Relaxed crystal structures

SrSn2O3 (Pcca), relaxed in optB86b-vdW:
{"group": "Pcca", "cell": {"a": 5.727, "b": 9.578, "c": 9.965}, "sites": [["Sr", "4d", 0.25, 0, 0.1225], ["Sn", "8f", 0.1334, 0.29, 0.4085], ["O", "4c", 0, 0.1629, 0.25], ["O", "8f", 0.0705, 0.1648, 0.9511]]}
